Relaxed surfaces of In2Te5 (Cc)

Miller indices refer to the conventional cell with roughly a = 4.3 Å, b = 17.0 Å, c = 14.0 Å, beta = 90.5°. A slab's termination, or an adsorbate's site, needn't be the most stable one. Unless it was free, the lattice is the bulk crystal's, which may come from another functional.

A (001) slab (4 In and 10 Te atoms), relaxed in r2SCAN+rVV10 with the first 6 atoms held:
14
Lattice="4.333 0 0 2.1665 8.3084 0 0 0 25.302" pbc="T T F"
In 2.034 1.919 10.342
Te 4.191 0.17 10.918
Te 1.914 4.488 11.313
Te 3.937 2.646 13.989
Te 4.053 6.604 14.28
In 4.061 0.043 14.853
Te 1.904 5.657 7.137
Te 2.029 1.666 7.476
In 6.369 8.227 8.057
Te 4.278 5.086 9.231
Te 1.954 3.234 16.071
In 4.056 6.406 17.144
Te 6.217 8.136 17.738
Te 3.933 3.85 18.129

A (010) slab (8 In and 20 Te atoms), relaxed in r2SCAN+rVV10 with the first 18 atoms held:
28
Lattice="4.333 0 0 0.2775 13.6373 0 0 0 32.8343" pbc="T T F"
Te 0.274 10.814 12.093
In 0.144 6.879 12.22
In 0.005 0.06 12.306
Te 0.135 3.995 12.433
Te 2.303 7.451 13.967
In 2.312 4.571 14.182
Te 4.214 0.924 14.909
Te 2.528 12.474 15.478
Te 4.496 10.418 16.083
Te 2.191 3.6 16.751
Te 0.223 5.655 17.356
Te 2.187 7.743 17.925
In 0.284 11.39 18.652
Te 4.331 0.633 18.867
Te 2.44 10.814 20.402
In 2.31 6.879 20.528
In 2.172 0.06 20.614
Te 2.302 3.995 20.741
Te 3.851 11.101 7.769
Te 1.317 9.047 8.539
Te 3.901 7.053 9.512
In 2.497 11.352 10.282
Te 2.143 0.636 10.577
Te 4.448 7.455 22.257
In 0.192 4.534 22.552
Te 1.596 0.234 23.322
Te 3.345 2.228 24.295
Te 1.546 4.282 25.066

A (011) slab (16 In and 40 Te atoms), relaxed in r2SCAN+rVV10 with the first 18 atoms held:
56
Lattice="8.6661 0 0 0.2775 21.4964 0 0 0 24.9591" pbc="T T F"
Te 1.77 0.403 10.527
Te 6.103 0.403 10.527
Te 2.163 17.345 11.638
Te 6.496 17.345 11.638
Te 4.191 6.859 11.853
Te 8.524 6.859 11.853
Te 1.909 13.482 12.441
Te 6.242 13.482 12.441
In 2.034 8.577 12.518
In 6.367 8.577 12.518
Te 4.417 21.015 12.503
Te 8.75 21.015 12.503
Te 1.887 3.277 13.264
Te 6.22 3.277 13.264
Te 4.278 11.718 13.694
Te 8.611 11.718 13.694
Te 2.052 20.178 14.475
Te 6.386 20.178 14.475
In 0.225 3.809 6.714
Te 8.221 6.919 7.123
Te 4.005 6.904 7.237
Te 6.444 14.29 7.626
Te 4.322 18.361 8.005
Te 8.651 18.368 7.974
Te 6.3 5 8.691
Te 2.225 5.216 8.699
Te 4.175 13.802 9.08
Te 8.529 13.733 9.33
In 8.553 8.365 9.428
In 4.229 8.473 9.488
In 2.153 19.317 9.566
In 6.496 19.317 9.562
Te 4.084 3.433 9.803
Te 8.307 3.386 9.78
Te 2.012 10.152 10.082
Te 6.409 10.16 10.07
In 4.321 16.352 10.091
In 8.674 16.377 10.076
In 4.048 4.228 14.843
In 8.395 4.262 14.825
In 2.277 14.946 14.83
Te 1.93 9.916 14.908
Te 6.278 9.987 14.907
In 6.16 14.865 14.91
Te 4.252 16.853 14.871
In 1.89 1.284 15.337
In 6.233 1.284 15.336
Te 8.542 16.392 15.479
Te 4.001 6.752 15.926
Te 8.315 6.811 15.874
Te 4.056 2.211 16.911
Te 8.387 2.249 16.902
Te 2.421 13.201 17.076
In 8.565 14.046 17.086
Te 6.051 13.165 17.179
Te 6.184 6.087 17.432

A (011) slab (16 In and 40 Te atoms), relaxed in r2SCAN+rVV10 with the first 18 atoms held:
56
Lattice="8.6661 0 0 0.2775 21.4964 0 0 0 24.9591" pbc="T T F"
Te 1.77 0.403 10.527
Te 6.103 0.403 10.527
Te 2.163 17.345 11.638
Te 6.496 17.345 11.638
Te 4.191 6.859 11.853
Te 8.524 6.859 11.853
Te 1.909 13.482 12.441
Te 6.242 13.482 12.441
In 2.034 8.577 12.518
In 6.367 8.577 12.518
Te 4.417 21.015 12.503
Te 8.75 21.015 12.503
Te 1.887 3.277 13.264
Te 6.22 3.277 13.264
Te 4.278 11.718 13.694
Te 8.611 11.718 13.694
Te 2.052 20.178 14.475
Te 6.386 20.178 14.475
In 0.21 3.792 6.68
Te 8.256 6.926 7.114
Te 4.028 6.916 7.226
Te 6.436 14.31 7.598
Te 4.322 18.361 8.001
Te 8.65 18.373 7.972
Te 6.293 5.013 8.66
Te 2.204 5.226 8.656
Te 4.184 13.803 9.085
Te 8.56 13.752 9.252
In 8.545 8.364 9.429
In 4.223 8.475 9.487
In 2.153 19.317 9.561
In 6.496 19.317 9.559
Te 8.324 3.406 9.746
Te 4.087 3.449 9.761
Te 2.005 10.15 10.078
Te 6.405 10.16 10.07
In 4.321 16.353 10.091
In 8.672 16.372 10.073
In 4.047 4.224 14.845
In 8.395 4.256 14.828
In 2.288 14.924 14.842
Te 1.943 9.935 14.906
Te 6.272 9.981 14.897
In 6.143 14.879 14.892
Te 4.231 16.862 14.921
In 1.889 1.283 15.34
In 6.233 1.284 15.34
Te 8.543 16.342 15.49
Te 3.992 6.747 15.931
Te 8.33 6.804 15.876
Te 4.056 2.208 16.915
Te 8.385 2.245 16.908
In 8.564 13.913 17.004
Te 2.465 13.166 17.077
Te 6.003 13.155 17.153
Te 6.188 6.097 17.43

A (023) slab (12 In and 30 Te atoms), relaxed in r2SCAN+rVV10 with the first 17 atoms held:
42
Lattice="4.333 0 0 -1.889 28.412 0 0 0 26.6733" pbc="T T F"
Te 1.973 10.294 11.107
Te -0.28 14.129 11.158
Te -0.253 20.986 11.527
Te 3.798 2.881 12.444
In 1.894 15.387 12.499
Te 1.77 18.086 12.99
Te -0.142 24.676 13.096
Te -0.392 9.838 13.201
In 2.034 26.487 13.43
In -0.271 12.558 13.582
Te 1.834 1.38 14.003
In 3.922 4.75 14.452
Te 1.748 6.558 14.788
Te 1.885 13.816 14.927
Te -0.193 17.583 15.095
Te 1.887 21.418 15.146
Te 1.914 28.274 15.515
Te 1.832 6.865 7.204
Te -0.243 24.015 8.45
In -0.329 8.072 8.57
Te -0.401 10.78 8.996
Te 2.292 17.392 9
Te 1.756 2.509 9.266
In 1.811 5.174 9.568
Te 2.144 22.47 9.949
In 0.132 18.682 10.086
In -0.131 25.884 10.452
Te 2.029 27.685 10.816
Te -0.362 6.471 10.944
Te 1.671 10.132 16.47
In -0.273 22.655 16.478
Te -0.438 25.441 17.046
Te 3.915 3.578 17.113
Te 1.742 17.123 17.193
In 1.753 5.386 17.407
In 1.884 19.847 17.567
In 1.715 12.478 17.901
Te -0.353 8.687 18.065
Te 1.934 24.888 18.81
Te -0.45 13.784 18.931
Te -0.291 21.127 18.908
Te 1.668 7.131 19.525
